Relaxed structures: amorphous Be0.7Si0.3O1.3 on 4H-SiC

The learned potential PET-MAD made the insulator by melting and quenching. DFT then relaxed each cell, the stacks only partly.

A periodic stack with two interfaces, and hydrogen caps where the channel is cut (Be38C120H24O82Si136), relaxed in r2SCAN:
400
Lattice="9.2284 5.328 0 -9.2284 5.328 0 0 0 45.3635" pbc="T T T"
Si -1.607 2.716 -0.003
Si -0.016 5.342 0.006
Si 1.526 7.944 0.009
Si -6.185 5.322 0.103
Si -3.074 5.385 0.066
Si -4.616 7.946 0.062
C 7.674 4.46 0.517
C -0.042 1.794 0.583
C -4.616 4.441 0.588
C 1.528 4.424 0.554
C 4.644 4.41 0.622
C 3.066 7.07 0.624
C 6.128 7.114 0.623
C 1.512 9.738 0.647
C 3.057 1.778 0.677
C -1.552 4.466 0.65
C -3.054 7.131 0.662
C 0.005 7.093 0.667
Si -0.011 1.78 2.494
Si 3.07 1.781 2.538
Si -4.613 4.436 2.512
Si -1.539 4.446 2.528
Si 1.537 4.436 2.487
Si 4.626 4.435 2.506
Si 7.685 4.444 2.471
Si -3.066 7.112 2.53
Si 0.002 7.101 2.525
Si 3.074 7.095 2.506
Si 6.148 7.101 2.508
Si 1.528 9.757 2.522
C -1.538 0.888 3.142
C 1.538 0.888 3.142
C -6.152 3.552 3.142
C -3.076 3.552 3.142
C 0 3.552 3.142
C 3.076 3.552 3.142
C 6.152 3.552 3.142
C -4.614 6.216 3.142
C -1.538 6.216 3.142
C 1.538 6.216 3.142
C 4.614 6.216 3.142
C 0 8.88 3.142
Si -1.538 0.888 5.036
Si 1.538 0.888 5.036
Si -6.152 3.552 5.036
Si -3.076 3.552 5.036
Si 0 3.552 5.036
Si 3.076 3.552 5.036
Si 6.152 3.552 5.036
Si -4.614 6.216 5.036
Si -1.538 6.216 5.036
Si 1.538 6.216 5.036
Si 4.614 6.216 5.036
Si 0 8.88 5.036
C -3.076 1.776 5.666
C 0 1.776 5.666
C 3.076 1.776 5.666
C -7.69 4.44 5.666
C -4.614 4.44 5.666
C -1.538 4.44 5.666
C 1.538 4.44 5.666
C 4.614 4.44 5.666
C 7.69 4.44 5.666
C -3.076 7.104 5.666
C 0 7.104 5.666
C 3.076 7.104 5.666
Si -3.076 1.776 7.554
Si 0 1.776 7.554
Si 3.076 1.776 7.554
Si -7.69 4.44 7.554
Si -4.614 4.44 7.554
Si -1.538 4.44 7.554
Si 1.538 4.44 7.554
Si 4.614 4.44 7.554
Si 7.69 4.44 7.554
Si -3.076 7.104 7.554
Si 0 7.104 7.554
Si 3.076 7.104 7.554
C 0 0 8.178
C -4.614 2.664 8.178
C -1.538 2.664 8.178
C 1.538 2.664 8.178
C 4.614 2.664 8.178
C -6.152 5.328 8.178
C -3.076 5.328 8.178
C 0 5.328 8.178
C 3.076 5.328 8.178
C 6.152 5.328 8.178
C -1.538 7.992 8.178
C 1.538 7.992 8.178
Si 0 0 10.071
Si -4.614 2.664 10.071
Si -1.538 2.664 10.071
Si 1.538 2.664 10.071
Si 4.614 2.664 10.071
Si -6.152 5.328 10.071
Si -3.076 5.328 10.071
Si 0 5.328 10.071
Si 3.076 5.328 10.071
Si 6.152 5.328 10.071
Si -1.538 7.992 10.071
Si 1.538 7.992 10.071
C -3.076 1.776 10.702
C 0 1.776 10.702
C 3.076 1.776 10.702
C -7.69 4.44 10.702
C -4.614 4.44 10.702
C -1.538 4.44 10.702
C 1.538 4.44 10.702
C 4.614 4.44 10.702
C 7.69 4.44 10.702
C -3.076 7.104 10.702
C 0 7.104 10.702
C 3.076 7.104 10.702
H -3.076 1.776 11.772
H 0 1.776 11.772
H 3.076 1.776 11.772
H -7.69 4.44 11.772
H -4.614 4.44 11.772
H -1.538 4.44 11.772
H 1.538 4.44 11.772
H 4.614 4.44 11.772
H 7.69 4.44 11.772
H -3.076 7.104 11.772
H 0 7.104 11.772
H 3.076 7.104 11.772
H -3.076 1.776 15.632
H 0 1.776 15.632
H 3.076 1.776 15.632
H -7.69 4.44 15.632
H -4.614 4.44 15.632
H -1.538 4.44 15.632
H 1.538 4.44 15.632
H 4.614 4.44 15.632
H 7.69 4.44 15.632
H -3.076 7.104 15.632
H 0 7.104 15.632
H 3.076 7.104 15.632
C -3.076 1.776 16.702
C 0 1.776 16.702
C 3.076 1.776 16.702
C -7.69 4.44 16.702
C -4.614 4.44 16.702
C -1.538 4.44 16.702
C 1.538 4.44 16.702
C 4.614 4.44 16.702
C 7.69 4.44 16.702
C -3.076 7.104 16.702
C 0 7.104 16.702
C 3.076 7.104 16.702
Si 0 0 17.333
Si -4.614 2.664 17.333
Si -1.538 2.664 17.333
Si 1.538 2.664 17.333
Si 4.614 2.664 17.333
Si -6.152 5.328 17.333
Si -3.076 5.328 17.333
Si 0 5.328 17.333
Si 3.076 5.328 17.333
Si 6.152 5.328 17.333
Si -1.538 7.992 17.333
Si 1.538 7.992 17.333
C 0 0 19.227
C -4.614 2.664 19.227
C -1.538 2.664 19.227
C 1.538 2.664 19.227
C 4.614 2.664 19.227
C -6.152 5.328 19.227
C -3.076 5.328 19.227
C 0 5.328 19.227
C 3.076 5.328 19.227
C 6.152 5.328 19.227
C -1.538 7.992 19.227
C 1.538 7.992 19.227
Si -3.076 1.776 19.85
Si 0 1.776 19.85
Si 3.076 1.776 19.85
Si -7.69 4.44 19.85
Si -4.614 4.44 19.85
Si -1.538 4.44 19.85
Si 1.538 4.44 19.85
Si 4.614 4.44 19.85
Si 7.69 4.44 19.85
Si -3.076 7.104 19.85
Si 0 7.104 19.85
Si 3.076 7.104 19.85
C -3.076 1.776 21.738
C 0 1.776 21.738
C 3.076 1.776 21.738
C -7.69 4.44 21.738
C -4.614 4.44 21.738
C -1.538 4.44 21.738
C 1.538 4.44 21.738
C 4.614 4.44 21.738
C 7.69 4.44 21.738
C -3.076 7.104 21.738
C 0 7.104 21.738
C 3.076 7.104 21.738
Si -1.538 0.888 22.369
Si 1.538 0.888 22.369
Si -6.152 3.552 22.369
Si -3.076 3.552 22.369
Si 0 3.552 22.369
Si 3.076 3.552 22.369
Si 6.152 3.552 22.369
Si -4.614 6.216 22.369
Si -1.538 6.216 22.369
Si 1.538 6.216 22.369
Si 4.614 6.216 22.369
Si 0 8.88 22.369
C -1.538 0.888 24.262
C 1.538 0.888 24.262
C -6.152 3.552 24.262
C -3.076 3.552 24.262
C 0 3.552 24.262
C 3.076 3.552 24.262
C 6.152 3.552 24.262
C -4.614 6.216 24.262
C -1.538 6.216 24.262
C 1.538 6.216 24.262
C 4.614 6.216 24.262
C 0 8.88 24.262
Si 3.077 7.109 24.837
Si -3.064 1.784 24.896
Si -0.001 1.763 24.918
Si -7.695 4.446 24.878
Si -4.597 4.446 24.905
Si -1.548 4.434 24.923
Si 1.528 4.438 24.861
Si 4.622 4.434 24.863
Si 7.686 4.446 24.925
Si -6.144 7.089 24.909
Si -3.073 7.104 24.93
Si -0.005 7.103 24.881
C 0.007 7.09 26.744
C 3.081 7.107 26.738
C 1.536 9.767 26.719
C -3.059 1.793 26.759
C 0.009 1.756 26.817
C -4.579 4.45 26.791
C -1.544 4.422 26.825
C 1.524 4.433 26.803
C 4.62 4.431 26.777
C 7.667 4.463 26.841
C -6.123 7.082 26.799
C -3.059 7.127 26.861
Si 3.078 5.326 27.062
Si 1.529 8 27.328
Si 1.564 2.62 27.38
Si -4.585 2.668 27.357
Si -6.15 5.283 27.433
Si -0.027 5.329 27.426
Si -1.483 8.023 27.435
Si 0.022 10.624 27.446
Si -1.528 2.633 27.503
Si 4.605 2.671 27.475
Si -3.061 5.343 27.488
Si 6.118 5.39 27.473
O 1.639 2.659 28.959
O -6.135 5.023 29.006
O -0.189 5.404 29.049
O 5.847 5.592 29.038
O 4.46 7.926 28.976
O 1.594 8.092 28.95
O -1.559 2.526 29.109
O 4.582 2.844 29.085
O -1.15 7.944 29.071
O 0.064 10.342 29.064
O -2.882 5.556 29.153
Be 3.047 8.852 29.522
Be -1.242 6.463 29.557
Be 0.32 8.786 29.679
Be 5.257 6.802 29.77
Be -1.013 2.413 30.544
Be -8.751 5.399 30.547
Si 1.547 2.736 30.579
Si 4.441 2.784 30.721
Be -0.275 4.702 30.677
O 0.362 1.591 30.878
O 1.158 4.227 30.936
Si -3.094 5.569 30.865
O 3.058 8.573 30.991
O 2.972 2.252 31.122
O -1.425 6.059 31.054
O -3.759 6.995 31.234
O 0.709 9.312 31.176
O 5.16 6.862 31.314
O 4.641 4.237 31.383
O -1.164 3.587 31.491
O -3.785 4.328 31.521
Be -4.788 3.044 31.815
Si 5.326 5.481 32.185
Si 2 8.474 32.249
O 6.906 5.134 32.31
Be -0.68 6.91 32.489
O 1.039 7.13 32.593
Be -0.923 4.019 32.932
O 3.529 8.036 33.109
O -1.401 8.082 33.082
O -0.725 5.522 33.346
O -7.201 4.394 33.478
Si -1.647 9.572 33.518
O 1.496 1.704 33.572
Be 0.966 5.834 33.615
O 1.689 4.478 33.722
O 4.767 5.669 33.698
O 8.841 5.152 33.963
O -0.526 3.177 34.249
Si -8.094 5.562 34.211
Si 1.155 3.113 34.314
Be -5.911 3.572 34.327
O 6.586 4.236 34.816
Be -1.012 5.679 34.877
Si 5.165 4.947 35.11
O 0.373 6.283 35.336
O -4.803 4.074 35.403
Be -1.468 3.361 35.506
O 4.04 3.968 35.596
O -2.091 4.801 35.556
O 2.449 7.94 35.631
O -7.71 5.609 35.758
O 1.623 2.946 35.888
Be -3.581 4.769 36.103
Si 1.153 7.268 36.338
O 5.455 6.044 36.367
Be 3.652 8.533 36.361
Be 1.845 1.516 36.539
O -1.632 2.293 36.544
Be 2.867 3.767 36.462
O 0.147 8.419 36.868
Si 6.859 6.378 37.176
O 7.746 5.07 37.43
O -3.778 5.109 37.611
O 1.749 6.465 37.677
O 2.62 1.536 37.854
O 3.864 8.249 37.866
O 2.817 4.057 37.97
Si -0.246 9.527 37.99
Be 4.643 6.917 38.366
Be -4.68 4.257 38.598
O -8.327 5.091 38.57
Be 1.985 5.132 38.587
O 6.167 6.81 38.645
Be 2.561 7.462 38.631
Be 3.075 2.72 38.719
Be -6.967 5.647 38.664
Be -2.819 5.205 38.786
Be -2.142 7.848 39.237
O 5.903 3.427 39.303
O -0.771 8.581 39.27
O -1.965 6.289 39.447
O -5.81 4.99 39.534
O -3.332 3.917 39.65
O 3.758 6.652 39.592
O 1.712 8.024 39.777
Be -3.115 2.32 39.946
O 3.617 2.516 40.14
O 1.786 5.076 40.111
Be 0.284 7.955 40.182
Si 4.974 3.235 40.581
Be 3.311 5.493 40.691
Be 2.897 7.688 40.709
Be -1.313 5.984 40.818
Be -2.909 3.914 41.162
Si -5.95 5.049 41.155
Be 1.32 6.02 41.185
O 4.514 4.636 41.376
O -0.048 6.848 41.368
O -3.094 2.38 41.477
O -1.765 4.789 41.641
O -7.296 5.9 41.576
O -6.015 3.527 41.686
O -3.27 7.708 41.656
O -4.588 5.6 41.831
O 2.661 6.552 41.794
Si -3.818 6.67 42.773
Be 4.593 5.031 42.917
Be 2.976 7.734 42.89
Be -3.2 2.043 43.012
Be -1.506 4.556 43.148
Si -7.636 6.147 43.137
Be -0.054 7.082 43.128
O 5.933 5.64 43.623
O 1.555 2.358 43.691
O -1.909 2.993 43.739
O -8.998 5.433 43.686
O -0.224 5.412 43.719
O -2.964 5.582 43.748
O 1.501 7.754 43.72
O 4.494 7.839 43.698
O -1.27 7.86 43.718
O 3.322 5.068 43.752
O -6.359 5.393 43.844
O -4.593 7.67 43.793
Si 0.001 0.005 45.332
Si 1.528 2.639 45.337
Si 3.111 5.269 45.323
Si 6.118 5.371 45.276
Si -1.492 7.986 45.311
Si 4.572 7.965 45.348

A periodic stack with two interfaces, and hydrogen caps where the channel is cut (Be38C120H24O82Si136), relaxed in r2SCAN:
400
Lattice="9.2284 5.328 0 -9.2284 5.328 0 0 0 43.9965" pbc="T T T"
Si -1.513 2.643 0.019
Si -6.143 5.283 0.007
Si -3.133 5.306 0.039
Si 4.61 7.929 0.024
Si 0.003 5.303 0.06
Si 3.058 5.325 0.061
Si 9.204 5.338 0.06
C -6.109 7.102 0.509
C 0.033 1.792 0.642
C -1.559 4.435 0.594
C 4.617 4.426 0.571
C -7.693 4.451 0.609
C -3.058 7.097 0.569
C 0.017 7.081 0.592
C 3.064 7.096 0.626
C 6.176 7.088 0.609
C -4.625 4.393 0.659
C 1.532 4.427 0.687
C -1.529 9.746 0.691
Si -3.072 1.772 2.504
Si 0.007 1.78 2.521
Si 3.086 1.782 2.47
Si -4.62 4.428 2.526
Si -1.547 4.441 2.513
Si 1.535 4.439 2.541
Si 4.616 4.433 2.484
Si -3.077 7.109 2.487
Si 0.004 7.103 2.495
Si 3.069 7.106 2.507
Si -1.538 9.762 2.528
Si 1.535 9.768 2.499
C -1.538 0.888 3.142
C 1.538 0.888 3.142
C -6.152 3.552 3.142
C -3.076 3.552 3.142
C 0 3.552 3.142
C 3.076 3.552 3.142
C 6.152 3.552 3.142
C -4.614 6.216 3.142
C -1.538 6.216 3.142
C 1.538 6.216 3.142
C 4.614 6.216 3.142
C 0 8.88 3.142
Si -1.538 0.888 5.036
Si 1.538 0.888 5.036
Si -6.152 3.552 5.036
Si -3.076 3.552 5.036
Si 0 3.552 5.036
Si 3.076 3.552 5.036
Si 6.152 3.552 5.036
Si -4.614 6.216 5.036
Si -1.538 6.216 5.036
Si 1.538 6.216 5.036
Si 4.614 6.216 5.036
Si 0 8.88 5.036
C -3.076 1.776 5.666
C 0 1.776 5.666
C 3.076 1.776 5.666
C -7.69 4.44 5.666
C -4.614 4.44 5.666
C -1.538 4.44 5.666
C 1.538 4.44 5.666
C 4.614 4.44 5.666
C 7.69 4.44 5.666
C -3.076 7.104 5.666
C 0 7.104 5.666
C 3.076 7.104 5.666
Si -3.076 1.776 7.554
Si 0 1.776 7.554
Si 3.076 1.776 7.554
Si -7.69 4.44 7.554
Si -4.614 4.44 7.554
Si -1.538 4.44 7.554
Si 1.538 4.44 7.554
Si 4.614 4.44 7.554
Si 7.69 4.44 7.554
Si -3.076 7.104 7.554
Si 0 7.104 7.554
Si 3.076 7.104 7.554
C 0 0 8.178
C -4.614 2.664 8.178
C -1.538 2.664 8.178
C 1.538 2.664 8.178
C 4.614 2.664 8.178
C -6.152 5.328 8.178
C -3.076 5.328 8.178
C 0 5.328 8.178
C 3.076 5.328 8.178
C 6.152 5.328 8.178
C -1.538 7.992 8.178
C 1.538 7.992 8.178
Si 0 0 10.071
Si -4.614 2.664 10.071
Si -1.538 2.664 10.071
Si 1.538 2.664 10.071
Si 4.614 2.664 10.071
Si -6.152 5.328 10.071
Si -3.076 5.328 10.071
Si 0 5.328 10.071
Si 3.076 5.328 10.071
Si 6.152 5.328 10.071
Si -1.538 7.992 10.071
Si 1.538 7.992 10.071
C -3.076 1.776 10.702
C 0 1.776 10.702
C 3.076 1.776 10.702
C -7.69 4.44 10.702
C -4.614 4.44 10.702
C -1.538 4.44 10.702
C 1.538 4.44 10.702
C 4.614 4.44 10.702
C 7.69 4.44 10.702
C -3.076 7.104 10.702
C 0 7.104 10.702
C 3.076 7.104 10.702
H -3.076 1.776 11.772
H 0 1.776 11.772
H 3.076 1.776 11.772
H -7.69 4.44 11.772
H -4.614 4.44 11.772
H -1.538 4.44 11.772
H 1.538 4.44 11.772
H 4.614 4.44 11.772
H 7.69 4.44 11.772
H -3.076 7.104 11.772
H 0 7.104 11.772
H 3.076 7.104 11.772
H -3.076 1.776 15.632
H 0 1.776 15.632
H 3.076 1.776 15.632
H -7.69 4.44 15.632
H -4.614 4.44 15.632
H -1.538 4.44 15.632
H 1.538 4.44 15.632
H 4.614 4.44 15.632
H 7.69 4.44 15.632
H -3.076 7.104 15.632
H 0 7.104 15.632
H 3.076 7.104 15.632
C -3.076 1.776 16.702
C 0 1.776 16.702
C 3.076 1.776 16.702
C -7.69 4.44 16.702
C -4.614 4.44 16.702
C -1.538 4.44 16.702
C 1.538 4.44 16.702
C 4.614 4.44 16.702
C 7.69 4.44 16.702
C -3.076 7.104 16.702
C 0 7.104 16.702
C 3.076 7.104 16.702
Si 0 0 17.333
Si -4.614 2.664 17.333
Si -1.538 2.664 17.333
Si 1.538 2.664 17.333
Si 4.614 2.664 17.333
Si -6.152 5.328 17.333
Si -3.076 5.328 17.333
Si 0 5.328 17.333
Si 3.076 5.328 17.333
Si 6.152 5.328 17.333
Si -1.538 7.992 17.333
Si 1.538 7.992 17.333
C 0 0 19.227
C -4.614 2.664 19.227
C -1.538 2.664 19.227
C 1.538 2.664 19.227
C 4.614 2.664 19.227
C -6.152 5.328 19.227
C -3.076 5.328 19.227
C 0 5.328 19.227
C 3.076 5.328 19.227
C 6.152 5.328 19.227
C -1.538 7.992 19.227
C 1.538 7.992 19.227
Si -3.076 1.776 19.85
Si 0 1.776 19.85
Si 3.076 1.776 19.85
Si -7.69 4.44 19.85
Si -4.614 4.44 19.85
Si -1.538 4.44 19.85
Si 1.538 4.44 19.85
Si 4.614 4.44 19.85
Si 7.69 4.44 19.85
Si -3.076 7.104 19.85
Si 0 7.104 19.85
Si 3.076 7.104 19.85
C -3.076 1.776 21.738
C 0 1.776 21.738
C 3.076 1.776 21.738
C -7.69 4.44 21.738
C -4.614 4.44 21.738
C -1.538 4.44 21.738
C 1.538 4.44 21.738
C 4.614 4.44 21.738
C 7.69 4.44 21.738
C -3.076 7.104 21.738
C 0 7.104 21.738
C 3.076 7.104 21.738
Si -1.538 0.888 22.369
Si 1.538 0.888 22.369
Si -6.152 3.552 22.369
Si -3.076 3.552 22.369
Si 0 3.552 22.369
Si 3.076 3.552 22.369
Si 6.152 3.552 22.369
Si -4.614 6.216 22.369
Si -1.538 6.216 22.369
Si 1.538 6.216 22.369
Si 4.614 6.216 22.369
Si 0 8.88 22.369
C -1.538 0.888 24.262
C 1.538 0.888 24.262
C -6.152 3.552 24.262
C -3.076 3.552 24.262
C 0 3.552 24.262
C 3.076 3.552 24.262
C 6.152 3.552 24.262
C -4.614 6.216 24.262
C -1.538 6.216 24.262
C 1.538 6.216 24.262
C 4.614 6.216 24.262
C 0 8.88 24.262
Si -3.072 1.787 24.867
Si 0.002 1.769 24.891
Si 3.072 1.789 24.909
Si -7.691 4.444 24.88
Si -4.618 4.435 24.894
Si -1.547 4.442 24.883
Si 1.545 4.438 24.893
Si 4.615 4.441 24.929
Si -3.093 7.099 24.925
Si -0.006 7.106 24.905
Si 3.076 7.108 24.92
Si -1.54 9.758 24.874
C -3.048 1.797 26.729
C -1.547 4.45 26.747
C 0 1.746 26.795
C 3.06 1.806 26.806
C -4.634 4.423 26.77
C 1.552 4.444 26.77
C -7.687 4.453 26.765
C -3.125 7.082 26.826
C -0.008 7.115 26.825
C -1.533 9.73 26.75
C 4.635 4.465 26.861
C 3.084 7.114 26.855
Si -0.005 5.324 27.345
Si 6.221 5.36 27.334
Si -4.562 2.666 27.414
Si -1.519 2.688 27.364
Si 1.518 2.679 27.431
Si -6.144 5.355 27.363
Si -1.604 7.957 27.421
Si 1.536 8.025 27.413
Si -0.012 10.612 27.35
Si 4.58 2.677 27.547
Si -3.11 5.293 27.458
Si 3.064 5.331 27.47
O 6.539 5.66 28.941
O -1.307 2.767 29.031
O -3.221 5.081 29.035
O -0.019 5.139 28.971
O -6.175 5.454 28.97
O -1.779 7.989 29.031
O 1.468 8.256 29.044
O -4.239 2.558 29.055
O 4.405 2.736 29.137
O 1.267 2.827 29.089
O 2.976 5.364 29.096
O -0.134 10.409 29.073
Si -0.044 3.658 29.642
Be 5.467 6.547 29.667
Be 7.779 5.604 29.897
Be -3.74 3.984 29.991
Si 0.699 9.254 30.05
Be 3.939 2.676 30.593
Si -6.106 5.301 30.568
Si 3.311 5.364 30.701
Si -1.799 7.828 30.662
O 4.928 5.661 30.756
O -5.118 4.078 30.903
O -7.639 4.91 30.948
O -0.32 8.474 30.984
O -1.698 6.294 31.105
O -0.264 3.966 31.214
O -5.619 6.634 31.339
O -2.824 3.91 31.384
O 3.102 3.871 31.357
O 7.584 5.595 31.39
O -3.007 8.62 31.362
O 2.554 6.508 31.479
Be 6.091 4.883 31.659
Si -1.565 4.846 31.766
Be -4.172 3.863 32.252
Be 3.195 7.612 32.271
Be 8.52 5.567 32.696
O 4.776 7.655 32.765
Be 2.798 3.494 32.969
O 2.4 8.703 32.957
Be -5.468 6.541 33.068
O 5.431 5.053 33.171
O -4.56 4.988 33.351
O -1.462 5.069 33.352
O -0.304 9.547 33.448
O -0.514 1.548 33.517
O 4.053 2.721 33.483
Be 0.992 8.654 33.599
Be 5.357 3.502 33.673
Be -6.115 4.497 33.747
O -6.769 5.909 33.746
Be 0.126 2.917 33.789
O 1.5 3.612 33.842
Si 4.988 6.47 33.899
Be -1.255 8.891 34.426
O -2.678 8.44 34.542
O 3.582 6.379 34.646
O 1.212 7.729 34.795
Be -1.389 1.781 34.86
Be -4.309 4.603 34.857
Be 2.756 7.656 34.889
Si -1.47 4.87 34.973
Be -7.456 6.178 35.033
O 6.203 6.793 34.971
O -0.86 3.341 35.076
O -5.614 3.749 35.253
Be 1.607 3.617 35.463
O -2.994 4.986 35.589
O -0.528 5.93 35.708
O 1.891 2.131 35.903
O -1.088 0.686 36.043
Be 0.28 7.419 35.967
O -0.785 8.761 35.994
O -7.801 4.988 36.051
Be -2.575 8.516 36.149
Be 6.56 5.747 36.159
O -5.244 5.985 36.471
Be -6.125 4.525 36.566
Si -0.102 10.164 36.586
O 1.564 4.571 36.682
O 6.006 4.541 36.851
Be -3.604 6.011 36.881
Be 0.413 5.606 37.008
Si 2.946 1.776 37.134
O -3.112 7.45 37.137
O 3.706 3.187 37.376
O 0.93 7.104 37.367
Be 2.861 4.51 37.521
Be 5.284 3.346 37.718
O -5.908 4.106 38.077
O -0.22 10.109 38.155
O -3.361 5.128 38.319
O -0.782 5.768 38.334
O -6.977 6.46 38.407
O 3.472 5.436 38.56
Be 0.139 7.008 38.653
Be -4.59 4.304 38.772
Be -6.901 5.014 38.892
Si -2.062 5.55 39.258
Be 4.762 5.195 39.402
O 5.143 3.611 39.545
Be 2.484 5.916 39.621
Si -0.079 10.419 39.737
O 5.261 6.45 40.132
O 0.227 7.449 40.094
O 1.432 9.798 40.059
O -0.319 1.286 40.156
O 1.597 4.776 40.19
O -2.406 7.026 40.16
O -1.805 4.428 40.338
O 2.807 7.292 40.333
O -4.613 3.844 40.351
O -4.798 6.349 40.377
O -1.267 9.517 40.404
Si -3.908 7.715 40.594
Be -1.082 7.941 40.748
Si 4.338 7.531 40.817
Be 1.475 8.188 40.77
Si -4.676 5.12 41.433
Be -0.592 1.476 41.601
Be -1.21 4.11 41.627
Si 1.564 4.471 41.721
Be 7.632 4.498 41.907
O -4.295 8.035 42.175
O 1.555 2.928 42.33
O 1.479 8.128 42.342
O -1.322 2.707 42.35
O 0.049 5.017 42.358
O -5.979 5.156 42.368
O -3.333 5.202 42.381
O 2.813 5.244 42.432
O 6.344 5.203 42.39
O 4.589 7.815 42.394
O -1.431 8.199 42.367
O 8.925 5.493 42.453
Si -4.538 8.008 43.838
Si 1.535 8.011 43.907
Si 1.563 2.681 43.992
Si 6.183 5.303 43.971
Si -1.495 7.998 43.979
